Relaxed surfaces of AlBe2F7 (R-3)

Miller indices refer to the conventional cell with roughly a = 4.8 Å, c = 18.4 Å. A slab's termination, or an adsorbate's site, needn't be the most stable one. Unless it was free, the lattice is the bulk crystal's, which may come from another functional.

A (0001) slab (6 Al, 12 Be and 42 F atoms), relaxed in r2SCAN:
60
Lattice="4.8386 0 0 0 8.3806 0 0 0 32.5224" pbc="T T F"
F 4.805 0.023 6.936
Be 4.829 0.018 8.348
Be 2.428 4.182 8.908
F 2.872 2.785 8.982
F 0.992 4.516 8.984
F 3.412 5.284 8.992
F 0.466 6.999 9.042
F 3.414 0.271 9.084
F 0.967 1.081 9.062
Al 2.402 1.328 10.051
Al 0.019 5.662 10.061
F 4.396 4.208 11.047
F 3.822 1.749 11.113
F 1.43 2.51 11.069
F 1.478 5.872 11.097
F 3.86 6.676 11.143
F 1.963 8.375 11.185
Be 4.837 2.804 11.596
Be 2.427 6.984 11.652
F 0.016 2.834 13.138
F 2.415 6.937 13.183
Be 0.004 2.803 14.679
Be 2.417 6.978 14.715
F 0.434 1.401 15.199
F 3.416 3.118 15.203
F 0.99 3.881 15.206
F 2.87 5.597 15.242
F 0.986 7.293 15.22
F 3.4 8.063 15.223
Al 0 0 16.261
Al 2.419 4.19 16.261
F 1.439 0.318 17.299
F 3.853 1.088 17.302
F 1.968 2.783 17.281
F 3.849 4.5 17.316
F 1.422 5.262 17.32
F 4.405 6.98 17.323
Be 2.422 1.403 17.807
Be 4.834 5.577 17.843
F 2.424 1.443 19.34
F 4.823 5.547 19.384
Be 2.411 1.396 20.87
Be 0.002 5.576 20.926
F 2.876 0.006 21.338
F 0.978 1.705 21.379
F 3.361 2.508 21.425
F 1.017 6.632 21.409
F 0.442 4.173 21.475
F 3.408 5.871 21.454
Al 4.82 2.718 22.462
Al 2.436 7.053 22.472
F 1.425 8.109 23.438
F 4.372 1.382 23.48
F 1.427 3.097 23.53
F 3.847 3.864 23.538
F 1.967 5.596 23.54
F 3.871 7.3 23.46
Be 2.41 4.199 23.615
Be 0.01 8.363 24.174
F 0.033 8.358 25.586

A (0001) slab (3 Al, 6 Be and 21 F atoms), relaxed in r2SCAN with the first 12 atoms held:
30
Lattice="4.8386 0 0 -2.4193 4.1903 0 0 0 30.986" pbc="T T F"
F 0 2.794 11.624
Be 0 2.794 13.161
F 0.442 1.401 13.679
F -1.427 3.108 13.679
F 0.986 3.872 13.679
Al 0 0 14.725
F 1.434 0.318 15.77
F 3.846 1.083 15.77
F 1.978 2.79 15.77
Be 2.419 1.397 16.289
F 2.419 1.397 17.825
Be 2.419 1.397 19.362
Be 0 0 7.179
F 3.403 0.319 7.452
F 0.994 1.084 7.452
F 2.861 2.788 7.452
Al 2.419 1.397 8.561
F -0.965 1.702 9.544
F 1.428 2.504 9.544
F -0.463 4.175 9.544
Be 0 2.794 10.14
F 0.984 1.72 19.806
F -1.421 2.478 19.806
F 0.438 4.182 19.806
Al 0 2.794 20.92
F -0.46 1.381 21.894
F 1.454 3.101 21.894
F -0.993 3.899 21.894
Be 0 0 22.497
F 0 0 23.981

A (01-12) slab (3 Al, 6 Be and 21 F atoms), relaxed in r2SCAN:
30
Lattice="4.8386 0 0 0 6.801 0 0 0 24.9739" pbc="T T F"
F 1.081 4.723 7.609
F 2.251 0.331 8.481
F 3.815 2.484 8.455
F 3.537 5.002 8.567
Be 2.075 5.581 8.588
Al 0.091 3.907 8.943
F 1.379 2.658 9.071
Be 2.617 1.713 9.175
F 1.211 5.163 9.814
F 4.294 3.621 10.569
F 2.869 1.429 10.702
Be 4.823 3.602 12.013
F 1.435 3.066 12.078
F 0.983 0.59 12.178
Al 2.419 1.637 12.487
F 0 5.038 12.487
F 3.855 2.685 12.795
F 3.404 0.209 12.895
Be 0.015 6.474 12.961
F 1.969 1.846 14.272
F 0.545 6.455 14.405
F 3.628 4.913 15.16
Be 2.221 1.562 15.799
F 3.46 0.617 15.902
Al 4.748 6.168 16.031
Be 2.763 4.495 16.386
F 1.301 5.073 16.407
F 1.023 0.79 16.519
F 2.587 2.944 16.493
F 3.758 5.353 17.365

A (11-20) slab (5 Al, 10 Be and 35 F atoms), relaxed in r2SCAN:
50
Lattice="6.801 0 0 3.3586 7.641 0 0 0 25.5814" pbc="T T F"
F 5.077 3.152 6.567
F 0.925 0.215 7.122
F 5.368 5.522 7.554
F 3.364 0 7.93
Be 5.195 7.066 7.884
Al 4.996 3.868 8.044
Be 4.558 0.693 8.414
F 4.564 2.136 8.762
F 3.572 4.4 8.931
F 9.026 7.502 8.975
F 6.268 3.903 9.265
F 4.768 7.024 9.453
F 7.211 1.678 9.941
Be 7.093 3.15 10.358
F 8.471 3.802 10.442
Be 3.038 4.469 10.4
Al 3.386 7.624 10.38
F 2.934 5.939 10.85
F 5.399 0.575 11.344
F 3.997 3.713 11.351
F 1.065 0.138 11.848
F 6.442 3.261 11.759
F 5.472 5.525 12.365
F 3.401 0 12.791
Be 4.802 0.633 12.773
Al 5.08 3.821 12.791
Be 5.357 7.008 12.809
F 4.688 2.116 13.216
F 9.094 7.503 13.733
F 3.718 4.38 13.822
F 6.163 3.928 14.23
F 4.761 7.066 14.237
F 7.225 1.702 14.732
F 1.689 3.839 15.139
Al 6.774 0.017 15.201
Be 7.122 3.172 15.182
Be 3.066 4.491 15.223
F 2.948 5.963 15.64
F 5.392 0.617 16.128
F 3.892 3.738 16.317
F 1.134 0.139 16.607
F 6.587 3.241 16.65
F 5.596 5.505 16.819
Be 5.601 6.948 17.167
Al 5.163 3.773 17.538
F 3.437 0 17.651
Be 4.965 0.575 17.697
F 4.792 2.119 18.028
F 9.235 7.426 18.459
F 5.083 4.489 19.015
